Relaxed crystal structures

HfReC2 (P63/mmc), relaxed in r2SCAN:
{"group": "P6_3/mmc", "cell": {"a": 3.147, "c": 10.323}, "sites": [["C", "4f", "1/3", "2/3", 0.6323], ["Re", "2c", "1/3", "2/3", 0.25], ["Hf", "2a", 0, 0, 0]]}

Hf2SnB (P63/mmc), relaxed in r2SCAN:
{"group": "P6_3/mmc", "cell": {"a": 3.435, "c": 14.571}, "sites": [["Hf", "4f", "1/3", "2/3", 0.5859], ["Sn", "2c", "1/3", "2/3", 0.25], ["B", "2a", 0, 0, 0]]}
